Relaxed surfaces of RuMn4SiB2 (I4/mcm)

Miller indices refer to the conventional cell with roughly a = 5.7 Å, c = 10.4 Å. A slab's termination, or an adsorbate's site, needn't be the most stable one. Unless it was free, the lattice is the bulk crystal's, which may come from another functional.

A (001) slab (8 B, 16 Mn, 4 Ru and 4 Si atoms, net moment 50.2 μB), relaxed in r2SCAN with the first 16 atoms held:
32
Lattice="5.6939 0 0 0 5.6939 0 0 0 23.9347" pbc="T T F"
Ru 0 0 9.876
B 2.178 0.669 9.876
B 5.025 2.178 9.876
Ru 2.847 2.847 9.876
B 0.669 3.516 9.876
B 3.516 5.025 9.876
Mn 3.784 0.937 11.392
Mn 0.937 1.91 11.392
Mn 4.757 3.784 11.392
Mn 1.91 4.757 11.392
Si 0 0 12.543
Si 2.847 2.847 12.543
Mn 1.91 0.937 13.693
Mn 4.757 1.91 13.693
Mn 0.937 3.784 13.693
Mn 3.784 4.757 13.693
Si 0 0 7.239
Si 2.847 2.847 7.239
Mn 3.835 0.988 8.354
Mn 0.988 1.859 8.354
Mn 4.706 3.835 8.354
Mn 1.859 4.706 8.354
Ru 0 0 15.189
B 3.509 0.662 15.208
B 0.662 2.185 15.208
Ru 2.847 2.847 15.189
B 5.032 3.509 15.208
B 2.185 5.032 15.208
Mn 1.851 0.996 16.705
Mn 4.698 1.851 16.705
Mn 0.996 3.843 16.705
Mn 3.843 4.698 16.705

A (001) slab (16 B, 32 Mn, 8 Ru and 8 Si atoms, net moment 101.8 μB), relaxed in r2SCAN:
64
Lattice="5.6939 0 0 0 11.3878 0 0 0 25.0854" pbc="T T F"
Si 2.813 2.88 7.203
Si 5.66 11.354 7.203
Mn 3.839 1.018 8.343
Mn 0.992 1.828 8.343
Mn 4.724 3.863 8.336
Mn 1.877 10.372 8.336
Mn 1.828 4.733 8.376
Mn 3.853 6.687 8.351
Mn 1.006 7.548 8.351
Mn 4.675 9.501 8.376
B 2.189 0.664 9.843
B 5.036 2.183 9.843
B 0.66 3.499 9.845
B 3.507 10.735 9.845
Ru 2.842 2.85 9.877
B 3.516 5.032 9.864
Ru 0.003 5.693 9.896
B 2.189 6.361 9.866
B 5.036 7.873 9.866
Ru 2.85 8.542 9.896
B 0.669 9.203 9.864
Ru 5.689 11.385 9.877
Mn 3.788 0.943 11.379
Mn 0.941 1.904 11.379
Mn 4.75 3.782 11.371
Mn 1.909 4.748 11.388
Mn 3.79 6.637 11.378
Mn 0.943 7.598 11.378
Mn 4.756 9.487 11.388
Mn 1.903 10.453 11.371
Si 0 0.004 12.543
Si 2.847 2.843 12.543
Si 0 5.692 12.543
Si 2.847 8.543 12.543
Mn 1.906 0.943 13.706
Mn 4.753 1.904 13.706
Mn 0.944 3.782 13.715
Mn 3.785 4.748 13.698
Mn 1.904 6.637 13.707
Mn 4.751 7.598 13.707
Mn 0.938 9.487 13.698
Mn 3.791 10.453 13.715
B 3.505 0.664 15.243
B 0.658 2.183 15.243
Ru 2.852 2.85 15.209
B 5.034 3.499 15.241
B 2.178 5.032 15.221
Ru 5.691 5.693 15.189
B 3.505 6.361 15.219
B 0.658 7.873 15.219
Ru 2.844 8.542 15.189
B 5.025 9.203 15.221
B 2.187 10.735 15.241
Ru 0.005 11.385 15.209
Mn 1.855 1.018 16.742
Mn 4.702 1.828 16.742
Mn 0.97 3.863 16.749
Mn 3.866 4.733 16.709
Mn 1.841 6.687 16.735
Mn 4.688 7.548 16.735
Mn 1.019 9.501 16.709
Mn 3.817 10.372 16.749
Si 2.881 2.88 17.883
Si 0.034 11.354 17.883

A (112) slab (16 B, 32 Mn, 8 Ru and 8 Si atoms, net moment 96.1 μB), relaxed in r2SCAN with the first 25 atoms held:
64
Lattice="6.6819 0 0 0 8.0524 0 0 0 26.909" pbc="T T F"
Mn 1.833 4.714 11.117
Mn 1.833 7.364 11.117
B 3.613 6.039 11.275
Mn 5.051 2.013 11.886
Si 6.384 0 12.03
B 3.043 1.067 12.03
B 3.043 2.959 12.03
Si 6.384 4.026 12.03
Mn 1.035 2.013 12.174
B 2.473 6.039 12.785
Mn 4.253 4.714 12.943
Mn 4.253 7.364 12.943
Mn 0.206 6.039 13.273
Ru 1.83 0 13.636
Ru 1.83 4.026 13.636
Mn 3.454 2.013 14
Mn 6.089 0.688 14.33
Mn 6.089 3.338 14.33
B 1.187 2.013 14.488
Mn 2.625 6.039 15.099
Si 3.958 0 15.243
Si 3.958 4.026 15.243
B 0.617 5.093 15.243
B 0.617 6.986 15.243
Mn 5.291 6.039 15.387
Ru 6.678 4.074 7.33
Ru 6.678 8.005 7.33
Mn 1.559 2.013 7.551
Mn 4.301 0.655 7.929
Mn 4.301 3.371 7.929
B 6.064 2.013 7.979
Si 2.094 4.098 8.668
Si 2.094 7.981 8.668
B 5.517 5.109 8.808
B 5.517 6.969 8.808
Mn 0.794 6.039 8.918
Mn 3.526 6.039 9.003
B 4.918 2.013 9.622
Mn 0.011 0.694 9.74
Mn 0.011 3.332 9.74
Mn 2.622 2.013 10.002
Ru 4.25 0.006 10.433
Ru 4.25 4.02 10.433
Mn 5.827 6.039 10.826
B 0.056 2.013 15.972
Mn 1.83 0.681 16.175
Mn 1.83 3.346 16.175
Mn 4.46 2.013 16.43
Ru 6.086 0.009 16.804
Ru 6.086 4.017 16.804
Mn 0.97 6.039 17.268
B 5.388 6.039 17.597
Mn 3.688 4.571 17.726
Mn 3.688 7.508 17.726
Mn 0.135 2.013 18.275
B 4.886 1.128 18.376
B 4.886 2.899 18.376
Mn 2.888 2.013 18.514
Si 1.47 0.049 18.571
Si 1.47 3.977 18.571
B 4.349 6.039 19.062
Mn 5.883 4.632 19.3
Mn 5.883 7.447 19.3
Mn 2.319 6.039 19.588

A (110) slab (12 B, 24 Mn, 6 Ru and 6 Si atoms, net moment 71.3 μB), relaxed in r2SCAN with the first 19 atoms held:
48
Lattice="6.6819 0 0 -1.8299 6.4265 0 0 0 26.1201" pbc="T T F"
B 3.639 4.82 10.858
Mn 2.423 0.693 11.236
Mn 0.003 2.52 11.236
Ru 0 0 11.924
Si 4.554 1.607 11.924
Ru 2.426 3.213 11.924
Si 0.298 4.82 11.924
Mn 4.849 3.907 12.613
Mn 2.429 5.733 12.613
B 1.213 1.607 12.991
Mn 5.887 1.463 13.938
Mn 3.221 1.751 13.938
Mn 0.802 3.577 13.938
B 3.069 4.065 13.938
B 4.209 5.575 13.938
Mn -0.206 6.063 13.938
B 1.213 1.607 14.884
Mn 4.849 3.907 15.262
Mn 2.429 5.733 15.262
Mn 4.739 3.989 7.275
Mn 2.539 5.651 7.275
Si 4.554 1.607 7.722
Si 0.298 4.82 7.722
Ru 0.06 0.08 7.9
Ru 2.366 3.134 7.9
Mn 2.516 0.623 8.685
Mn -0.09 2.591 8.685
B 3.639 4.82 8.969
Mn 5.071 0.379 9.885
B 0.641 0.849 9.889
B 1.785 2.364 9.889
Mn 4.037 2.834 9.885
Mn 1.62 4.659 9.885
Mn -1.024 4.981 9.885
Ru 0.017 0.023 15.89
Ru 2.409 3.19 15.89
Si 4.554 1.607 16.018
Si 0.298 4.82 16.018
Mn 2.434 0.684 16.761
Mn -0.008 2.529 16.761
B 3.639 4.82 16.891
B 0.671 0.889 17.883
B 1.755 2.324 17.883
Mn 5.256 0.336 18.025
Mn 3.852 2.877 18.025
Mn 1.712 4.492 18.025
Mn -1.116 5.147 18.025
B 3.639 4.82 18.694

A (213) slab (20 B, 40 Mn, 10 Ru and 10 Si atoms, net moment 122.4 μB), relaxed in r2SCAN with the first 27 atoms held:
80
Lattice="6.6819 0 0 2.426 12.4987 0 0 0 24.2532" pbc="T T F"
Mn 6.089 1.395 10.291
Si 6.384 10.434 10.315
Ru 1.83 6.13 10.833
Si 3.958 1.826 11.35
Mn 4.253 10.864 11.375
B 0.617 2.857 11.625
B 2.473 12.185 11.563
Mn 2.625 3.808 11.729
Mn 6.089 6.616 11.68
Mn 3.454 7.981 11.702
Ru 8.512 10.02 11.868
Mn 5.291 3.734 12.007
Mn 6.888 12.059 12.034
Mn 1.827 0.926 12.056
B 7.299 4.686 12.111
B 7.869 7.856 12.173
Si 3.958 5.717 12.385
Mn 6.089 9.177 12.361
Ru 6.086 1.413 12.903
Mn 1.827 6.147 13.445
Si 3.958 9.607 13.42
B 6.729 7.468 13.633
Mn 3.663 1.9 13.75
B 7.299 10.638 13.695
Mn 1.028 3.265 13.772
Mn 2.625 11.59 13.799
Ru 6.086 5.304 13.938
Mn 6.704 7.91 7.172
Si 2.214 11.264 7.168
Mn 2.056 3.435 7.524
Mn 5.683 4.837 7.538
B 4.952 9.069 7.63
Mn 5.044 0.669 7.725
B 5.507 12.316 7.677
Ru 4.283 7.009 7.814
Mn 2.619 8.963 7.825
Mn 6.634 10.501 7.804
Mn 1.084 0.634 7.936
B 3.063 1.504 8.05
Si 6.46 2.609 8.138
B 3.59 4.845 8.097
Mn 1.888 6.164 8.252
Ru 4.231 10.815 8.669
Mn 4.233 3.008 9.087
Si 6.351 6.545 9.217
B 2.498 4.39 9.514
B 3.074 7.574 9.573
Mn 8.513 11.328 9.623
Mn 3.43 0.173 9.739
Ru 1.831 2.23 9.818
Mn 5.054 8.518 9.77
Mn 6.905 4.283 9.924
Mn 7.727 8.434 9.934
Mn 4.261 5.607 10.007
B 3.039 9.407 10.042
B 1.187 0.056 10.126
Mn 4.497 7.353 14.013
Mn 5.291 11.516 13.98
Mn 1.84 8.71 14.114
B 5.426 3.139 14.219
B 7.271 12.459 14.169
Mn 3.655 4.459 14.407
Si 1.542 0.976 14.489
Ru 6.119 9.206 15.079
Mn 6.004 1.371 15.484
Si 1.594 4.916 15.644
B 4.28 2.774 15.76
B 4.82 5.947 15.77
Mn 6.837 6.865 15.819
Ru 3.627 0.524 15.939
Mn 3.722 9.546 15.936
Mn 7.726 11.075 15.913
Mn 2.871 6.932 15.978
B 4.838 7.696 16.066
B 5.405 10.971 16.11
Mn 2.089 2.588 16.207
Mn 6.068 4.021 16.184
Si 8.12 8.78 16.565
Mn 3.64 12.145 16.563
Ru 3.683 4.534 16.922

A (102) slab (24 B, 48 Mn, 12 Ru and 12 Si atoms, net moment 148 μB), relaxed in r2SCAN:
96
Lattice="5.6939 0 0 0 15.6024 0 0 0 25.0823" pbc="T T F"
Mn 4.636 7.683 7.215
Mn 1.058 15.484 7.215
B 0.746 2.022 7.359
Mn 1.794 3.915 7.355
B 4.948 9.823 7.359
Mn 3.9 11.717 7.355
Si 5.604 5.504 7.603
Si 0.09 13.305 7.603
Ru 2.866 1.57 7.756
Mn 1.873 6.965 7.764
Ru 2.828 9.371 7.756
Mn 3.821 14.766 7.764
B 5.066 1.118 8.047
B 0.627 8.919 8.047
Mn 4.886 3.275 8.144
Mn 0.807 11.076 8.144
B 3.466 7.779 9.147
B 2.228 15.58 9.147
Mn 3.767 5.57 9.203
Mn 1.927 13.371 9.203
Mn 0.957 1.875 9.502
Si 2.881 3.351 9.528
Mn 4.737 9.676 9.502
Si 2.813 11.152 9.528
Ru 5.683 7.247 9.568
Ru 0.011 15.048 9.568
Mn 0.976 4.844 9.787
Mn 4.718 12.645 9.787
Mn 3.84 1.184 10.086
B 2.166 6.8 10.073
Mn 1.854 8.985 10.086
B 3.528 14.601 10.073
Mn 4.756 3.508 11.087
B 5.038 5.696 11.101
Mn 0.938 11.309 11.087
B 0.656 13.497 11.101
Mn 3.808 7.65 11.344
Mn 1.886 15.451 11.344
Si 5.691 1.338 11.622
Ru 2.853 5.227 11.585
Si 0.003 9.139 11.622
Ru 2.841 13.028 11.585
Mn 1.942 2.804 11.758
Mn 3.752 10.605 11.758
B 0.682 4.723 12.017
Mn 0.932 6.942 11.993
B 5.012 12.524 12.017
Mn 4.762 14.743 11.993
Mn 3.779 1.405 13.089
B 3.529 3.625 13.065
Mn 1.915 9.206 13.089
B 2.165 11.426 13.065
Mn 4.789 5.544 13.324
Mn 0.905 13.345 13.324
Ru 0.006 3.121 13.497
Si 2.844 7.01 13.461
Ru 5.688 10.922 13.497
Si 2.85 14.811 13.461
Mn 0.961 0.698 13.738
Mn 4.733 8.499 13.738
B 2.191 2.652 13.981
Mn 1.909 4.839 13.995
B 3.503 10.453 13.981
Mn 3.785 12.641 13.995
B 5.013 1.548 15.009
Mn 0.993 7.163 14.996
B 0.681 9.349 15.009
Mn 4.701 14.965 14.996
Mn 3.823 3.503 15.295
Mn 1.871 11.304 15.295
Ru 2.836 1.101 15.514
Ru 2.858 8.902 15.514
Si 0.034 4.996 15.554
Mn 3.804 6.472 15.581
Si 5.66 12.797 15.554
Mn 1.89 14.273 15.581
B 0.619 0.569 15.935
Mn 0.92 2.778 15.879
B 5.075 8.37 15.935
Mn 4.774 10.579 15.879
Mn 2.039 5.073 16.938
Mn 3.654 12.874 16.938
B 2.219 7.229 17.035
B 3.474 15.03 17.035
Mn 4.72 1.382 17.319
Ru 0.019 6.777 17.327
Mn 0.974 9.184 17.319
Ru 5.675 14.579 17.327
Si 2.757 2.844 17.479
Si 2.937 10.645 17.479
Mn 4.641 4.432 17.727
B 3.593 6.325 17.724
Mn 1.053 12.233 17.727
B 2.101 14.127 17.724
Mn 1.789 0.665 17.868
Mn 3.905 8.466 17.868

A (114) slab (20 B, 40 Mn, 10 Ru and 10 Si atoms, net moment 121.9 μB), relaxed in r2SCAN with the first 26 atoms held:
80
Lattice="8.0524 0 0 4.0262 9.6581 0 0 0 25.3074" pbc="T T F"
Mn 8.741 8.817 10.697
Mn 11.39 8.817 10.697
Mn 2.013 2.681 11.124
B 6.039 5.412 11.134
Mn 6.039 7.712 11.428
B 2.959 4.623 11.656
B 9.119 4.623 11.656
Mn 6.039 1.534 11.884
B 6.039 3.834 12.179
Mn 10.066 6.564 12.188
Mn 0.688 0.429 12.616
Mn 3.338 0.429 12.616
Ru 4.026 2.944 12.768
Ru 8.052 2.944 12.768
Si 4.026 7.774 12.768
Si 8.052 7.774 12.768
Mn 4.714 5.46 12.92
Mn 7.364 5.46 12.92
Mn 10.066 8.983 13.347
B 2.013 2.055 13.357
Mn 2.013 4.355 13.651
B 5.093 1.266 13.879
B 6.986 1.266 13.879
Mn 6.039 7.835 14.107
B 2.013 0.477 14.402
Mn 6.039 3.207 14.411
Mn 6.039 8.359 7.437
B 5.166 1.714 7.509
B 6.913 1.714 7.509
Mn 6.039 3.57 7.832
B 2.013 0.954 7.933
Si 4.066 4.934 8.231
Si 8.012 4.934 8.231
Mn 3.441 7.276 8.198
Mn 8.638 7.276 8.198
Ru 3.991 0.104 8.328
Ru 8.087 0.104 8.328
Mn 3.395 2.591 8.285
Mn 8.684 2.591 8.285
B 10.066 8.792 8.935
Mn 6.039 6.069 8.996
Mn 6.039 1.287 9.336
Mn 10.066 4.93 9.536
B 5.103 7.995 9.461
B 6.975 7.995 9.461
B 10.066 7.197 9.944
Mn 2.013 0.221 10.056
Mn 4.704 3.796 10.384
Mn 7.375 3.796 10.384
Si 3.993 1.483 10.519
Si 8.085 1.483 10.519
Ru 4.016 6.293 10.548
Ru 8.063 6.293 10.548
Mn 3.337 6.742 14.849
Mn 8.741 6.742 14.849
Si 4.03 4.413 14.996
Si 8.048 4.413 14.996
Ru 4.022 9.259 15.003
Ru 8.056 9.259 15.003
Mn 3.34 2.102 15.156
Mn 8.739 2.102 15.156
Mn 6.039 5.631 15.501
B 10.066 8.356 15.604
Mn 6.039 0.962 15.975
B 5.091 7.515 16.097
B 6.988 7.515 16.097
Mn 2.013 4.573 16.284
Mn 6.039 9.456 16.581
B 10.066 6.753 16.672
Mn 4.742 3.343 17.097
Mn 7.336 3.343 17.097
Ru 4.071 5.84 17.169
Ru 8.007 5.84 17.169
Si 4.004 0.986 17.285
Si 8.075 0.986 17.285
Mn 8.65 8.304 17.371
Mn 11.481 8.304 17.371
Mn 2.013 2.393 17.648
B 6.039 4.973 17.649
Mn 6.039 7.168 18.129

A (103) slab (16 B, 32 Mn, 8 Ru and 8 Si atoms, net moment 99.5 μB), relaxed in r2SCAN with the first 23 atoms held:
64
Lattice="5.6939 0 0 -2.847 10.069 0 0 0 26.5536" pbc="T T F"
Mn 3.784 5.657 11.289
B 0.669 2.666 11.369
Mn 0.937 9.29 11.733
Mn 0.937 4.831 11.805
Si 0 7.061 11.769
B 3.516 1.386 12.168
Mn -1.91 8.465 12.249
Ru 0 0.819 12.523
Mn 4.757 3.242 12.797
B 2.178 0.251 12.877
Mn 1.91 6.876 13.241
Mn 1.91 2.416 13.312
Si 2.847 4.646 13.277
B 2.178 9.041 13.676
Mn -0.937 6.05 13.757
Ru 0 8.473 14.031
Mn 3.784 0.827 14.305
B -2.178 7.905 14.385
Mn 0.937 4.461 14.749
Mn 0.937 0.001 14.82
Si 0 2.231 14.785
B 0.669 6.626 15.184
Mn 3.784 3.635 15.265
Mn -0.997 6.44 7.259
Mn 1.832 5.674 7.708
B -0.725 8.552 7.756
Ru 2.849 8.026 8.038
Mn 1.079 0.332 8.13
B 0.638 7.546 8.29
Si 2.927 1.876 8.666
Mn 3.877 4.073 8.76
Mn 0.831 9.648 8.784
Mn 0.964 3.273 9.144
B 3.491 6.243 9.167
Ru 0.004 5.665 9.527
Mn -0.962 8.051 9.834
B 2.172 5.084 9.866
Si 2.818 9.477 10.176
Mn 4.755 1.646 10.268
Mn 1.894 7.25 10.297
Mn 1.887 0.815 10.701
B -0.643 3.797 10.657
Ru 2.845 3.221 10.994
Ru 2.843 6.071 15.545
Mn 1.878 8.485 15.838
B -0.64 5.502 15.903
Mn 1.883 2.056 16.265
Mn -0.94 7.654 16.279
Si -0.034 9.89 16.384
Mn 4.733 1.262 16.72
B 2.183 4.219 16.713
Ru 0.005 3.644 17.045
B 3.495 3.068 17.417
Mn 0.995 6.031 17.396
Mn 3.858 5.258 17.782
Si 2.918 7.424 17.85
Mn -2.025 9.704 17.779
B 0.64 1.732 18.267
Mn 1.051 8.918 18.427
Ru 2.849 1.241 18.492
B 4.958 0.716 18.781
Mn 1.867 3.586 18.888
Mn 4.696 2.816 19.335
Si -0.037 5.043 19.34

A (211) slab (20 B, 40 Mn, 10 Ru and 10 Si atoms, net moment 118.1 μB), relaxed in r2SCAN with the first 28 atoms held:
80
Lattice="6.6819 0 0 -0.5961 10.4467 0 0 0 26.5128" pbc="T T F"
Mn -0.003 0.508 11.293
Mn 4.253 4.004 11.261
Si 6.384 2.896 11.544
Mn 1.028 8.455 11.685
B 0.617 6.272 11.798
B 5.443 8.905 11.872
Ru 1.83 4.378 12.164
B 3.043 2.485 12.529
B 4.303 10.299 12.455
Mn 2.632 0.302 12.642
Si 3.958 5.861 12.783
Mn 3.663 8.248 13.034
Mn 6.089 4.753 13.066
Mn 5.051 1.987 13.346
Ru 6.086 7.343 13.402
Mn 1.035 2.253 13.457
Mn 6.082 9.934 13.738
Mn 1.827 6.438 13.77
Si 1.532 8.826 14.021
Mn 3.454 3.938 14.161
B 3.043 1.755 14.275
B 1.187 4.388 14.349
Ru 3.66 10.308 14.64
B 0.047 5.782 14.931
B 4.873 8.415 15.006
Mn 4.462 6.232 15.119
Si 6.384 1.344 15.26
Mn 6.089 3.732 15.511
Ru 4.473 2.961 7.306
B 0.007 8.949 7.615
Mn 4.62 9.437 7.635
B 5.402 1.14 7.728
Si -0.227 4.511 7.681
Mn 1.9 3.233 8.003
Mn 6.185 6.941 8.085
Mn 0.728 0.524 8.251
Mn 3.443 0.903 8.538
Ru 1.85 5.859 8.459
Mn 1.714 8.502 8.692
Mn 4.393 5.004 8.901
Si 3.878 7.362 8.854
Mn 5.936 2.552 9.232
B 5.46 0.356 9.395
B 3.674 2.989 9.354
Ru 6.06 8.909 9.741
B 2.491 4.382 9.922
B 0.638 6.983 10.037
Mn 0.222 4.822 10.147
Si 1.49 10.365 10.271
Mn 1.854 2.33 10.513
Mn 3.622 9.226 10.549
Mn 2.642 6.498 10.836
Mn 5.284 6.787 10.949
Ru 4.258 1.41 10.951
Mn 1.839 0.235 15.528
Ru 1.828 2.822 15.842
Mn 0.206 7.905 15.854
Mn 2.847 8.182 15.953
Mn 4.25 1.916 16.26
Mn 1.852 5.461 16.261
Si 3.965 4.307 16.544
Mn 5.29 9.885 16.635
B 4.854 7.7 16.755
B 3.001 10.305 16.863
Ru 6.083 5.789 17.04
B 2.469 1.24 17.352
B 0.607 3.899 17.354
Mn 0.337 1.649 17.737
Si 1.61 7.333 17.946
Mn 1.128 9.728 17.993
Mn 3.757 6.168 18.124
Mn 2.544 3.233 18.293
Ru 3.654 8.791 18.3
Mn 5.362 3.716 18.492
Mn 4.25 1.006 18.728
Mn 5.99 7.702 18.734
B 0.606 3.221 19.026
Mn 0.844 5.261 19.12
Si 5.627 10.071 19.086
B 5.482 5.711 19.177

A (111) slab (24 B, 48 Mn, 12 Ru and 12 Si atoms, net moment 144.8 μB), relaxed in r2SCAN with the first 39 atoms held:
96
Lattice="8.0524 0 0 -4.0262 11.4001 0 0 0 25.9014" pbc="T T F"
Si 0 2.495 10.92
Si 4.026 2.495 10.92
B 6.039 5.366 10.864
B 2.013 11.023 10.977
Mn 2.013 1.175 11.158
Mn 0.688 9.271 11.327
Mn 3.338 9.271 11.327
Mn 2.013 6.65 11.753
Ru 0 4.989 11.862
Ru 4.026 4.989 11.862
B -2.959 10.689 11.862
B -1.067 10.689 11.862
Mn 6.039 3.328 11.971
Mn 4.714 0.707 12.397
Mn 7.364 0.707 12.397
Mn -2.013 8.803 12.566
B 2.013 10.355 12.747
Si 0 7.484 12.804
Si 4.026 7.484 12.804
B 2.013 4.612 12.86
Mn -2.013 6.164 13.041
Mn 0.688 2.86 13.21
Mn 3.338 2.86 13.21
Mn 2.013 0.239 13.637
B -1.067 4.278 13.745
B 5.093 4.278 13.745
Ru 0 9.978 13.745
Ru 4.026 9.978 13.745
Mn 2.013 8.317 13.854
Mn 0.688 5.696 14.281
Mn 3.338 5.696 14.281
Mn 6.039 2.392 14.45
B 2.013 3.944 14.631
Si 0 1.073 14.687
Si 4.026 1.073 14.687
B -2.013 9.601 14.743
Mn 2.013 11.153 14.925
Mn -0.688 7.849 15.094
Mn 4.714 7.849 15.094
B 2.013 1.057 7.417
Mn -3.424 10.947 7.576
Mn -0.602 10.947 7.576
Mn -2.013 7.984 8.005
Mn 2.013 4.588 8.103
B 5.139 0.749 8.188
B 6.94 0.749 8.188
Ru 0.089 6.435 8.158
Ru 3.937 6.435 8.158
Mn 0.606 2.04 8.55
Mn 3.42 2.04 8.55
Mn 2.013 10.319 8.788
Si 0.063 8.898 8.868
Si 3.964 8.898 8.868
B -2.013 6.031 9.012
B 2.013 0.374 9.101
Mn -0.628 4.329 9.421
Mn 4.654 4.329 9.421
Mn 2.013 7.64 9.418
Mn 6.039 1.706 9.807
B 1.066 5.74 9.956
B 2.96 5.74 9.956
Mn -2.013 9.726 10.041
Ru 0.013 11.387 10.035
Ru 4.013 11.387 10.035
Mn -0.685 7.136 10.49
Mn 4.711 7.136 10.49
Mn 2.013 3.831 10.633
Ru 0.005 3.552 15.585
Ru 4.022 3.552 15.585
Mn 6.039 5.257 15.577
B 1.068 9.284 15.648
B 2.959 9.284 15.648
Mn 2.013 1.891 15.701
Mn 2.013 7.34 16.178
Mn -3.346 10.694 16.164
Mn -0.68 10.694 16.164
B 6.039 3.158 16.508
B -2.013 8.93 16.53
Si 0.058 6.101 16.746
Si 3.968 6.101 16.746
Mn 2.013 4.667 16.772
Mn 4.603 1.495 17.153
Mn 7.476 1.495 17.153
B 1.125 2.828 17.443
B 2.901 2.828 17.443
Mn 2.013 10.44 17.392
Ru 0.095 8.593 17.474
Ru 3.931 8.593 17.474
Mn -2.013 7.005 17.647
Mn -0.621 4.059 18.031
Mn 4.647 4.059 18.031
Mn 2.013 0.935 18.186
B 6.039 2.53 18.191
Mn -2.013 9.635 18.607
Si -0.001 10.912 18.552
Si 4.027 10.912 18.552

A (310) slab (24 B, 48 Mn, 12 Ru and 12 Si atoms, net moment 144.3 μB), relaxed in r2SCAN:
96
Lattice="10.4637 0 0 -5.0282 9.1764 0 0 0 24.377" pbc="T T F"
B 8.907 0.922 7.338
Mn 0.238 4.444 7.372
Mn -2.397 5.784 7.364
Mn 1.653 6.832 7.372
Mn -0.789 8.499 7.364
Si 2.857 1.385 7.547
Si 5.594 6.006 7.547
Ru 4.26 3.674 7.718
Ru -3.421 8.224 7.705
B 2.355 4.803 7.791
Mn 6.915 0.496 7.907
Mn 0.413 1.348 7.939
B 6.225 2.511 7.911
Mn 8.323 2.874 7.907
Mn 4.452 8.166 7.939
B -0.403 6.437 8.185
B -1.876 7.309 8.97
Mn 4.773 1.622 9.156
Mn 2.206 3.092 9.17
Mn 6.307 4.211 9.156
Mn 3.784 5.756 9.17
B 6.951 2.081 9.515
Si -0.208 3.181 9.451
Ru 1.177 5.501 9.547
Si 2.546 7.831 9.451
B -4.591 8.917 9.537
Ru 8.909 0.921 9.569
Mn 2.586 0.236 9.759
Mn -1.412 5.269 9.765
Mn 6.471 6.796 9.759
Mn 0.136 7.883 9.765
B 4.215 3.702 9.923
B 2.767 4.559 10.807
Mn 6.847 0.364 11.021
Mn 0.543 1.436 10.982
Mn 8.407 2.997 11.021
Mn 4.437 8.01 10.982
B -3.876 8.494 11.228
Si 4.454 0.467 11.276
Ru 5.803 2.761 11.296
Si 7.167 5.046 11.276
Ru -1.927 7.339 11.288
B 0.028 6.181 11.353
Mn 3.224 2.529 11.564
Mn 0.638 4.041 11.598
Mn 4.766 5.134 11.564
Mn 2.198 6.675 11.598
B 8.867 0.946 11.783
B 7.413 1.807 12.594
Mn 2.592 0.224 12.813
Mn -1.41 5.254 12.779
Mn 6.485 6.796 12.813
Mn 0.15 7.889 12.779
B 0.76 5.748 13.024
Si 1.362 2.286 13.101
B 4.664 3.435 13.149
Ru 2.715 4.59 13.089
Si 4.085 6.883 13.101
Ru -5.015 9.169 13.081
Mn 5.273 1.317 13.395
Mn -1.031 2.389 13.356
Mn 6.814 3.919 13.395
Mn 2.845 8.933 13.356
B -1.979 7.37 13.57
B -3.427 8.228 14.454
Mn 3.231 2.517 14.618
Mn 0.652 4.047 14.612
Mn 4.78 5.134 14.618
Mn 2.2 6.66 14.612
Ru 7.37 1.832 14.808
B 5.379 3.012 14.84
Ru -0.389 6.429 14.83
B 9.329 0.672 14.862
Si -1.758 4.099 14.926
Si 0.996 8.749 14.926
Mn 1.043 1.131 15.221
Mn -2.996 6.174 15.207
Mn 4.945 7.718 15.221
Mn -1.418 8.837 15.207
B 2.664 4.62 15.407
B 1.191 5.493 16.192
Mn 5.403 1.405 16.438
Mn 6.8 3.763 16.438
B 10.055 0.242 16.466
Mn -1.098 2.257 16.47
Mn 2.929 9.055 16.47
B -1.567 7.126 16.586
Ru 4.209 3.705 16.672
Ru -3.473 8.255 16.659
Si 2.959 1.368 16.83
Si 5.658 5.924 16.83
B 7.373 1.831 17.039
Mn 1.577 3.43 17.013
Mn -0.865 5.097 17.005
Mn 3.185 6.145 17.013
Mn 0.55 7.485 17.005
